Relaxed structures from a DFT study of an O vacancy near the interface of Al2O3 on Si(001)

They can include metastable forms and reference structures, such as a clean host or a free molecule. Learned potentials proposed many of the starting structures, and made any amorphous part.

A periodic cell (Al54H4O92Si104, charge +1, net moment 1 μB), relaxed in r2SCAN:
254
Lattice="10.8885 0 0 0 10.8885 0 0.0498 0.3116 31.9149" pbc="T T T"
O 4.102 7.112 0.084
Si 0.258 5.388 0.533
Si 6.056 10.433 0.514
Si 8.402 2.582 0.564
Si 2.622 3.258 0.616
Si 5.159 5.94 0.556
Si 7.792 8.774 0.623
Si 10.726 0.439 0.683
Si 3.111 8.286 0.675
Si 1.464 6.996 1.804
Si 6.874 6.986 1.83
Si 6.908 1.343 1.856
Si 1.474 1.605 1.894
Si 9.65 4.147 1.864
Si 9.541 9.693 1.883
Si 4.126 4.377 1.982
Si 4.363 9.687 2
Si 5.545 2.848 3.134
Si 8.281 5.595 3.135
Si 2.893 0.195 3.188
Si 0.086 8.322 3.165
Si 8.256 0.135 3.346
Si 0.079 2.86 3.322
Si 2.745 5.673 3.323
Si 5.597 8.268 3.364
Si 6.916 4.221 4.508
Si 9.62 6.954 4.549
Si 1.478 9.696 4.516
Si 4.205 1.544 4.584
Si 1.436 4.251 4.649
Si 9.629 1.493 4.665
Si 4.17 6.961 4.667
Si 6.936 9.638 4.698
Si 0.134 0.121 5.947
Si 8.251 2.887 5.944
Si 5.56 5.555 5.93
Si 5.543 0.158 5.967
Si 2.83 2.874 5.958
Si 0.073 5.613 5.967
Si 8.306 8.277 5.996
Si 2.808 8.351 5.951
Si 1.477 1.489 7.314
Si 6.917 1.513 7.322
Si 4.206 4.215 7.307
Si 9.614 4.232 7.316
Si 6.914 6.911 7.317
Si 1.465 6.967 7.312
Si 4.175 9.68 7.321
Si 9.675 9.655 7.319
Si 2.848 5.587 8.647
Si 2.819 0.127 8.69
Si 8.3 0.133 8.655
Si 0.095 2.851 8.657
Si 5.55 2.864 8.675
Si 8.27 5.569 8.692
Si 0.123 8.312 8.69
Si 5.548 8.296 8.656
Si 4.2 1.481 10.011
Si 1.478 4.214 9.991
Si 6.912 4.21 10.047
Si 4.205 6.928 10.035
Si 9.643 6.949 10.02
Si 6.939 9.649 10.005
Si 9.64 1.485 10.05
Si 1.469 9.652 10.072
Si 5.588 0.135 11.347
Si 2.826 2.829 11.341
Si 0.131 5.591 11.342
Si 0.099 0.117 11.437
Si 8.248 2.83 11.401
Si 5.594 5.596 11.413
Si 2.836 8.267 11.401
Si 8.278 8.282 11.389
Si 4.216 4.167 12.665
Si 9.623 4.257 12.659
Si 4.264 9.633 12.675
Si 1.5 1.487 12.753
Si 6.898 1.459 12.793
Si 1.473 6.899 12.769
Si 6.968 6.942 12.82
Si 9.6 9.625 12.788
Si 0.062 2.909 13.985
Si 2.891 5.479 14.031
Si 2.932 10.961 14.033
Si 5.519 2.857 14.115
Si 0.079 8.249 14.128
Si 5.589 8.348 14.126
Si 8.354 5.547 14.161
Si 8.209 10.955 14.181
Si 9.631 1.527 15.344
Si 4.244 6.874 15.337
Si 1.486 4.15 15.376
Si 1.54 9.619 15.351
Si 4.159 1.486 15.504
Si 6.93 4.168 15.474
Si 9.675 6.905 15.616
Si 6.843 9.658 15.687
Si 0.552 0.544 16.389
Si 2.218 2.251 16.573
Si 2.736 8.068 16.633
Si 5.85 5.844 16.717
Si 8.157 2.63 16.788
Si 0.544 5.767 16.766
Si 5.682 0.48 16.996
Si 8.099 8.084 16.959
O 1.607 6.971 17.16
O 6.962 6.924 17.291
O 7.113 1.374 17.395
H 0.178 0.296 17.813
H 5.211 5.253 17.928
O 3.604 8.653 17.853
O 8.779 3.322 18.101
O 2.233 2.329 18.239
O 0.401 5.04 18.24
O 8.745 8.698 18.299
O 5.227 0.553 18.636
Al 1.672 0.815 19.283
Al 7.077 0.88 19.286
Al 1.011 3.604 19.258
O 1.477 10.001 19.348
Al 3.669 8.206 19.514
O 8.812 0.59 19.595
O 0.417 1.994 19.71
Al 8.177 3.704 19.692
O 2.422 4.657 19.654
O 7.846 5.475 19.822
Al 1.059 6.019 19.823
O 5.302 7.38 19.767
Al 8.672 9.596 19.808
O 6.831 2.537 19.88
O 6.913 10.037 19.914
O 2.168 7.443 20.059
Al 6.156 5.914 20.212
O 10.593 7.156 20.165
Al 4.513 0.258 20.299
O 5.228 4.45 20.275
Al 0.788 8.748 20.395
O 2.945 1.033 20.542
Al 9.903 1.505 20.628
O 0.214 4.639 20.645
O 4.349 9.458 20.576
Al 3.608 4.407 20.847
Al 9.015 6.582 20.757
Al 6.065 8.726 20.802
O 10.092 9.575 20.822
O 9.188 3.079 20.985
O 7.955 8.035 21.036
Al 5.782 2.896 21.308
O 5.671 0.962 21.533
O 3.999 2.956 21.832
O 6.082 6.356 21.93
O 10.636 0.841 22.04
Al 2.633 1.818 22.13
Al 10.193 4.255 22.153
O 3.198 5.491 22.205
O 1.267 9.123 22.155
O 8.896 5.596 22.254
O 6.869 3.763 22.403
O 1.372 3.038 22.526
O 6.207 9.158 22.558
Al 10.534 9.966 22.556
Al 4.58 6.404 22.859
Al 8.013 8.478 22.878
Al 6.515 10.973 22.955
Al 1.957 4.594 23.181
O 0.448 5.457 23.195
Al 7.161 5.522 23.221
O 3.922 7.966 23.237
O 9.824 8.281 23.193
O 8.216 10.32 23.209
O 2.092 0.707 23.347
O 9.76 2.936 23.478
Al 2.303 8.674 23.451
Al 0.271 1.665 23.613
Al 7.974 2.982 23.578
O 6.942 1.616 23.974
Al 10.726 6.954 24.007
O 7.521 7.183 24.019
O 5.39 5.536 24.127
O 5.34 10.772 24.307
O 10.557 10.826 24.257
Al 4.77 9.119 24.386
O 2.947 4.084 24.52
O 7.854 4.421 24.588
O 1.342 7.743 24.593
Al 4.668 4.229 24.949
O 3.04 9.583 24.862
Al 8.939 10.587 24.855
Al 5.292 1.532 24.997
Al 2.225 0.437 25.127
O 1.024 1.993 25.318
O 3.562 1.603 25.453
O 10.118 6.241 25.492
Al 7.272 7.737 25.722
O 5.566 8.296 25.721
O 8.361 9.154 25.705
Al 8.77 5.18 25.831
Al 2.247 3.132 25.929
Al 1.924 8.457 26.21
O 8.519 0.682 26.284
O 1.365 10.269 26.442
O 5.857 2.062 26.62
O 1.723 4.914 26.557
O 7.583 6.192 26.589
O 4.418 4.469 26.684
O 3.35 7.408 26.894
O 9.823 4.338 26.99
Al 0.247 5.782 27.016
O 0.71 7.572 27.219
Al 7.332 1.449 27.294
Al 3.173 5.669 27.255
Al 8.157 9.819 27.417
Al 5.04 8.124 27.515
O 2.799 2.734 27.597
Al 4.66 2.878 27.737
O 7.15 8.378 27.731
Al 0.352 10.925 27.745
O 9.881 9.776 27.981
Al 9.651 3.057 28.13
O 7.941 2.728 28.287
Al 7.503 6.707 28.309
O 7 10.95 28.29
O 10.549 1.564 28.405
O 5.581 6.637 28.448
O 4.583 9.492 28.422
Al 10.583 8.2 28.534
O 9.312 7.024 28.667
O 4.411 1.402 28.905
Al 2.665 1.622 28.935
O 0.481 5.442 28.858
O 1.757 11.011 28.923
O 5.543 3.811 29.013
O 3.193 5.275 29.072
Al 5.396 10.793 29.173
O 7.905 5.284 29.375
Al 4.929 5.411 29.502
Al 7.201 3.707 29.611
Al 9.713 5.534 29.694
O 9.967 3.606 29.792
Al 1.697 4.56 29.757
O 1.628 2.744 29.929
O 0.569 8.619 29.912
Al 10.845 2.071 30.205
Al 1.445 9.974 30.349
O 5.724 10.908 30.88
O 0.432 0.437 31.047
O 5.55 5.495 31.096
H 8.252 8.719 31.149
O 7.545 3.19 31.201
O 10.238 6.122 31.248
H 3.509 2.993 31.448
O 2.683 9.633 31.459
O 1.602 4.707 31.663
O 9.787 1.96 31.884

A periodic cell (Al54H4O92Si104, charge +2), relaxed in r2SCAN:
254
Lattice="10.8885 0 0 0 10.8885 0 0.0498 0.3116 31.9149" pbc="T T T"
O 4.07 7.133 0.054
Si 5.997 10.376 0.403
Si 8.358 2.609 0.538
Si 0.223 5.434 0.53
Si 2.604 3.299 0.616
Si 5.151 5.992 0.567
Si 3.074 8.309 0.635
Si 7.776 8.776 0.577
Si 10.705 0.479 0.663
Si 6.842 1.333 1.763
Si 9.609 4.177 1.841
Si 1.432 7.033 1.79
Si 6.854 7.027 1.838
Si 9.513 9.72 1.842
Si 1.449 1.641 1.88
Si 4.114 4.41 1.97
Si 4.328 9.707 1.957
Si 5.522 2.854 3.096
Si 8.253 5.619 3.129
Si 0.053 8.355 3.147
Si 2.869 0.221 3.162
Si 8.204 0.157 3.289
Si 0.045 2.893 3.301
Si 2.72 5.704 3.304
Si 5.564 8.308 3.349
Si 6.889 4.229 4.485
Si 9.597 6.979 4.536
Si 1.455 9.72 4.495
Si 9.587 1.511 4.624
Si 4.183 1.565 4.562
Si 1.411 4.278 4.63
Si 4.144 6.986 4.65
Si 6.909 9.67 4.678
Si 0.1 0.145 5.917
Si 2.805 2.895 5.936
Si 8.226 2.902 5.926
Si 5.534 5.569 5.907
Si 2.782 8.372 5.937
Si 5.52 0.183 5.954
Si 0.051 5.636 5.954
Si 8.278 8.3 5.977
Si 1.45 1.506 7.291
Si 6.897 1.531 7.311
Si 4.183 4.231 7.29
Si 9.594 4.246 7.299
Si 6.892 6.925 7.297
Si 1.445 6.985 7.302
Si 4.155 9.697 7.307
Si 9.654 9.673 7.3
Si 8.282 0.148 8.644
Si 0.076 2.865 8.643
Si 2.828 5.6 8.637
Si 5.528 8.308 8.643
Si 2.796 0.144 8.671
Si 5.53 2.88 8.664
Si 8.25 5.583 8.675
Si 0.102 8.328 8.677
Si 4.182 1.492 9.998
Si 9.627 1.495 10.041
Si 1.462 4.224 9.983
Si 6.897 4.222 10.036
Si 4.189 6.938 10.027
Si 9.626 6.959 10.008
Si 6.925 9.657 9.994
Si 1.452 9.665 10.06
Si 5.573 0.142 11.336
Si 2.812 2.837 11.334
Si 0.115 5.601 11.334
Si 0.086 0.126 11.431
Si 8.235 2.841 11.393
Si 5.582 5.604 11.406
Si 2.819 8.276 11.392
Si 8.265 8.29 11.383
Si 4.206 4.172 12.659
Si 9.612 4.263 12.657
Si 4.252 9.636 12.666
Si 1.491 1.49 12.75
Si 6.889 1.461 12.783
Si 1.458 6.905 12.765
Si 6.958 6.947 12.817
Si 9.594 9.626 12.785
Si 0.056 2.914 13.982
Si 2.88 5.485 14.024
Si 2.924 10.958 14.032
Si 5.512 2.857 14.107
Si 0.073 8.253 14.139
Si 5.574 8.348 14.122
Si 8.346 5.554 14.163
Si 8.202 10.956 14.174
Si 9.632 1.523 15.338
Si 4.231 6.873 15.34
Si 1.485 4.153 15.373
Si 1.544 9.616 15.367
Si 4.159 1.48 15.5
Si 6.92 4.168 15.469
Si 9.669 6.904 15.629
Si 6.837 9.651 15.681
Si 0.555 0.549 16.392
Si 2.226 2.251 16.567
Si 5.832 5.835 16.72
Si 2.739 8.062 16.659
Si 8.152 2.627 16.77
Si 0.548 5.764 16.772
Si 5.68 0.469 16.997
Si 8.077 8.073 16.967
O 1.603 6.969 17.193
O 6.939 6.916 17.308
O 7.108 1.374 17.391
H 0.197 0.303 17.822
H 5.199 5.252 17.943
O 3.618 8.622 17.887
O 8.764 3.305 18.098
O 2.272 2.321 18.239
O 0.424 5.02 18.244
O 8.686 8.683 18.329
O 5.267 0.523 18.663
Al 1.069 3.591 19.24
Al 1.704 0.796 19.276
Al 7.108 0.864 19.256
O 1.491 9.984 19.366
O 8.845 0.575 19.54
O 2.475 4.658 19.641
Al 3.673 8.204 19.553
O 0.456 1.989 19.705
Al 8.18 3.675 19.686
O 7.855 5.446 19.823
Al 1.084 6.011 19.812
Al 8.678 9.61 19.812
O 6.852 2.483 19.934
O 5.299 7.368 19.856
O 6.929 10.06 20.028
O 2.178 7.434 20.111
Al 6.173 5.893 20.217
O 10.598 7.128 20.162
Al 4.572 0.245 20.342
O 5.275 4.411 20.319
Al 0.792 8.742 20.421
O 2.986 1.004 20.539
Al 9.922 1.503 20.587
O 0.283 4.621 20.648
O 4.364 9.453 20.62
Al 9.019 6.554 20.74
Al 3.637 4.355 20.843
O 10.085 9.534 20.82
Al 6.069 8.725 20.878
O 9.212 3.076 20.974
O 7.915 7.975 21.085
Al 5.808 2.839 21.362
O 5.668 0.939 21.676
O 4.026 2.915 21.841
O 10.633 0.836 22.007
O 6.136 6.26 21.962
Al 2.675 1.771 22.123
Al 10.26 4.254 22.128
O 8.927 5.547 22.246
O 1.258 9.152 22.177
O 3.245 5.388 22.258
O 1.43 2.997 22.515
O 6.869 3.626 22.537
Al 10.448 9.968 22.563
O 6.086 9.169 22.688
Al 4.62 6.331 22.836
Al 8.154 8.363 22.88
O 8.315 10.141 22.985
Al 6.592 10.968 23.043
Al 2.024 4.495 23.225
O 0.54 5.403 23.226
Al 7.228 5.44 23.223
O 3.911 7.868 23.182
O 9.92 8.182 23.174
O 2.08 0.726 23.37
Al 2.325 8.63 23.415
O 9.887 3.016 23.458
Al 0.281 1.68 23.553
Al 8.132 2.926 23.59
O 7.614 1.317 23.952
Al 10.809 6.898 24
O 7.592 7.11 24.011
O 5.428 5.456 24.132
Al 4.887 9.069 24.178
O 10.489 10.901 24.246
O 3.06 3.84 24.572
O 7.887 4.355 24.64
O 1.411 7.692 24.593
O 5.5 10.737 24.57
Al 8.768 10.879 24.691
O 3.087 9.574 24.791
Al 2.024 0.344 25.102
Al 4.609 4.393 25.105
O 0.949 1.993 25.333
O 10.132 6.261 25.481
Al 7.325 7.806 25.648
O 5.575 8.168 25.554
O 8.233 9.351 25.557
O 3.324 1.306 25.815
Al 8.773 5.224 25.839
Al 2.21 3.023 25.995
Al 4.795 0.456 26.092
Al 1.922 8.45 26.178
O 8.564 0.777 26.35
O 1.294 10.19 26.42
O 1.782 4.981 26.493
O 7.603 6.282 26.588
O 5.687 1.995 26.664
O 4.48 4.614 26.784
O 3.38 7.53 26.949
O 9.857 4.374 26.967
Al 0.267 5.784 26.984
Al 7.319 1.591 27.234
O 0.739 7.556 27.203
Al 3.139 5.782 27.323
Al 5.11 8.257 27.299
Al 8.186 9.98 27.296
O 4.793 10.088 27.515
O 7.125 8.525 27.633
O 2.82 2.901 27.675
Al 0.324 10.962 27.712
Al 4.654 3.007 27.84
O 9.868 9.806 27.911
Al 9.628 3.099 28.099
O 7.88 2.914 28.182
Al 7.508 6.851 28.293
O 7.076 11.113 28.31
O 10.523 1.606 28.403
O 5.557 6.875 28.476
Al 10.589 8.251 28.467
O 9.307 7.108 28.636
O 0.481 5.468 28.831
O 1.773 11.079 28.869
O 4.384 1.513 28.979
Al 2.621 1.722 28.97
O 5.539 3.959 29.044
Al 5.453 10.964 29.046
O 3.191 5.4 29.114
O 7.878 5.422 29.371
Al 4.943 5.587 29.522
Al 7.21 3.839 29.603
Al 9.701 5.608 29.664
O 9.892 3.665 29.758
Al 1.69 4.644 29.792
O 0.578 8.699 29.827
O 1.57 2.823 29.931
Al 10.787 2.142 30.207
Al 1.422 10.048 30.322
O 5.619 10.684 30.739
O 0.425 0.499 31.018
O 5.602 5.595 31.095
H 8.238 8.68 31.113
O 7.523 3.217 31.153
O 10.251 6.18 31.21
H 3.477 3.045 31.427
O 2.689 9.639 31.375
O 1.585 4.76 31.669
O 9.761 2.001 31.851

A periodic cell (Al54H4O92Si104), relaxed in r2SCAN:
254
Lattice="10.8885 0 0 0 10.8885 0 0.0498 0.3116 31.9149" pbc="T T T"
O 4.08 7.153 0.085
Si 0.254 5.391 0.497
Si 5.141 5.977 0.528
Si 6.036 10.44 0.502
Si 8.383 2.605 0.562
Si 2.611 3.275 0.588
Si 7.781 8.792 0.618
Si 10.705 0.453 0.663
Si 3.073 8.321 0.652
Si 6.889 1.359 1.845
Si 1.443 7.011 1.782
Si 6.858 7.005 1.819
Si 1.46 1.624 1.871
Si 9.648 4.165 1.853
Si 9.527 9.713 1.879
Si 4.115 4.398 1.955
Si 4.336 9.707 1.987
Si 5.532 2.871 3.12
Si 8.272 5.613 3.121
Si 2.876 0.221 3.178
Si 0.074 8.337 3.155
Si 8.241 0.154 3.337
Si 0.072 2.876 3.31
Si 2.736 5.693 3.302
Si 5.577 8.288 3.35
Si 6.908 4.239 4.498
Si 9.609 6.972 4.541
Si 1.468 9.713 4.506
Si 4.194 1.567 4.574
Si 1.431 4.27 4.635
Si 9.62 1.51 4.655
Si 4.157 6.976 4.656
Si 6.92 9.656 4.688
Si 0.125 0.139 5.94
Si 8.245 2.906 5.938
Si 5.552 5.574 5.921
Si 2.801 8.37 5.944
Si 5.534 0.179 5.96
Si 2.822 2.896 5.952
Si 0.068 5.631 5.956
Si 8.294 8.296 5.988
Si 1.471 1.508 7.309
Si 6.912 1.531 7.317
Si 4.201 4.235 7.303
Si 9.611 4.251 7.311
Si 6.907 6.93 7.313
Si 1.46 6.985 7.306
Si 4.17 9.699 7.317
Si 9.667 9.673 7.314
Si 2.845 5.608 8.646
Si 2.816 0.148 8.687
Si 8.297 0.152 8.655
Si 0.093 2.871 8.657
Si 5.547 2.884 8.673
Si 8.268 5.589 8.688
Si 0.119 8.33 8.685
Si 5.546 8.317 8.656
Si 4.199 1.5 10.012
Si 1.48 4.233 9.994
Si 6.913 4.228 10.046
Si 4.204 6.948 10.037
Si 9.643 6.968 10.019
Si 6.939 9.667 10.009
Si 9.639 1.504 10.052
Si 1.467 9.671 10.069
Si 2.832 2.85 11.348
Si 0.131 5.611 11.345
Si 0.102 0.137 11.437
Si 5.589 0.157 11.351
Si 8.247 2.85 11.406
Si 5.599 5.615 11.414
Si 2.837 8.29 11.404
Si 8.283 8.301 11.395
Si 4.233 4.182 12.674
Si 9.624 4.275 12.666
Si 4.265 9.657 12.68
Si 1.504 1.505 12.757
Si 6.899 1.478 12.804
Si 1.476 6.917 12.772
Si 6.973 6.96 12.826
Si 9.607 9.648 12.793
Si 0.064 2.923 13.989
Si 2.902 5.498 14.028
Si 2.942 10.989 14.046
Si 5.53 2.875 14.142
Si 0.089 8.274 14.135
Si 5.597 8.374 14.128
Si 8.356 5.562 14.173
Si 8.213 10.974 14.19
Si 4.255 6.896 15.333
Si 9.631 1.548 15.357
Si 1.502 4.16 15.365
Si 1.555 9.644 15.362
Si 4.169 1.503 15.537
Si 6.951 4.177 15.509
Si 9.678 6.931 15.614
Si 6.846 9.68 15.699
Si 0.548 0.557 16.4
Si 2.216 2.265 16.599
Si 2.76 8.094 16.643
Si 0.563 5.793 16.731
Si 5.849 5.86 16.723
Si 8.174 2.631 16.845
Si 5.704 0.503 17.038
Si 8.098 8.101 16.97
O 1.617 7 17.129
O 6.961 6.94 17.293
O 7.122 1.387 17.428
H 0.157 0.288 17.812
H 5.187 5.277 17.923
O 3.632 8.642 17.875
O 8.841 3.311 18.141
O 0.436 5.056 18.185
O 2.228 2.345 18.261
O 8.741 8.722 18.299
O 5.232 0.555 18.671
Al 1.669 0.832 19.316
Al 0.951 3.626 19.271
O 1.493 10.016 19.337
Al 7.04 0.875 19.409
Al 3.681 8.202 19.545
O 8.772 0.581 19.654
O 0.384 1.993 19.705
Al 8.234 3.695 19.743
O 2.353 4.675 19.718
O 7.859 5.456 19.833
Al 1.036 6.052 19.799
O 5.305 7.375 19.81
Al 8.657 9.568 19.846
O 6.841 2.586 19.857
O 6.898 9.986 19.946
O 2.166 7.459 20.065
Al 6.177 5.911 20.247
O 10.595 7.201 20.151
Al 4.503 0.256 20.335
O 5.212 4.474 20.275
Al 0.796 8.787 20.426
O 10.909 4.7 20.51
O 2.934 1.021 20.58
O 4.347 9.457 20.615
Al 9.904 1.466 20.672
Al 9.06 6.523 20.774
O 10.107 9.599 20.805
Al 3.59 4.407 20.867
Al 6.061 8.7 20.868
O 9.176 3.02 21.081
O 7.96 7.983 21.052
Al 5.799 2.922 21.297
O 5.781 0.959 21.465
O 4.039 2.933 21.787
O 6.121 6.331 21.963
O 10.661 0.845 22.079
Al 2.597 1.912 22.113
O 1.443 3.249 22.237
Al 10.322 4.256 22.15
O 3.265 5.5 22.229
O 1.254 9.177 22.184
O 8.93 5.544 22.271
O 6.899 3.687 22.434
O 6.16 9.168 22.644
Al 10.4 9.964 22.587
Al 4.631 6.39 22.915
Al 8.093 8.374 22.887
O 8.359 10.159 22.903
Al 6.672 10.985 22.878
O 0.529 5.52 23.122
Al 2.018 4.631 23.183
O 3.946 7.95 23.209
O 9.883 8.195 23.175
Al 7.172 5.456 23.256
O 2.006 0.939 23.42
Al 2.338 8.665 23.421
Al 8.171 2.966 23.486
O 9.968 3.03 23.512
Al 0.223 1.593 23.718
O 7.674 1.339 23.858
Al 10.791 6.936 24.01
O 7.538 7.133 24.029
O 5.41 5.459 24.145
Al 4.863 9.231 24.226
O 5.475 10.944 24.256
O 10.425 10.863 24.3
O 2.903 3.972 24.516
O 7.928 4.356 24.564
O 1.403 7.74 24.601
O 3.106 9.714 24.664
Al 8.707 10.887 24.708
Al 4.718 4.042 24.86
Al 2.186 0.383 25.146
Al 5.07 1.605 25.076
O 0.93 1.928 25.472
O 10.159 6.212 25.473
O 8.158 9.356 25.501
O 5.524 8.353 25.64
O 3.421 1.488 25.709
Al 7.246 7.804 25.689
Al 8.775 5.188 25.798
Al 2.22 3.072 25.974
Al 1.89 8.382 26.233
O 8.521 0.736 26.382
O 1.377 10.162 26.405
O 1.709 4.904 26.53
O 7.586 6.211 26.53
O 4.411 4.421 26.636
O 5.775 1.964 26.718
O 3.339 7.387 26.851
O 9.788 4.346 27.001
Al 0.238 5.744 27.021
Al 3.189 5.626 27.181
O 0.696 7.526 27.238
Al 8.157 9.899 27.284
Al 7.275 1.448 27.357
Al 4.996 8.14 27.416
O 7.221 8.396 27.594
Al 0.32 10.947 27.629
O 2.748 2.833 27.704
Al 4.623 2.891 27.764
O 9.877 9.763 27.868
Al 9.6 3.039 28.107
Al 7.51 6.729 28.242
O 7.891 2.741 28.321
O 6.995 10.921 28.327
O 10.517 1.56 28.395
O 5.595 6.686 28.387
O 4.576 9.478 28.387
Al 10.546 8.214 28.498
O 9.307 7.013 28.644
Al 2.626 1.617 28.948
O 0.469 5.402 28.856
O 1.703 11.012 28.868
O 4.362 1.395 28.953
O 5.509 3.838 29.03
O 3.194 5.319 29.035
Al 5.371 10.784 29.151
O 7.874 5.312 29.355
Al 4.929 5.469 29.45
Al 7.17 3.743 29.619
Al 1.723 4.535 29.7
Al 9.694 5.521 29.667
O 9.913 3.595 29.778
O 0.496 8.632 29.902
O 1.595 2.728 29.978
Al 10.805 2.073 30.175
Al 1.391 9.984 30.3
O 5.688 10.881 30.875
O 0.39 0.441 31.03
O 5.532 5.566 31.058
H 8.246 8.734 31.149
O 7.507 3.25 31.226
O 10.21 6.112 31.232
H 3.517 3.006 31.439
O 2.627 9.649 31.428
O 1.606 4.727 31.64
O 9.753 1.97 31.883
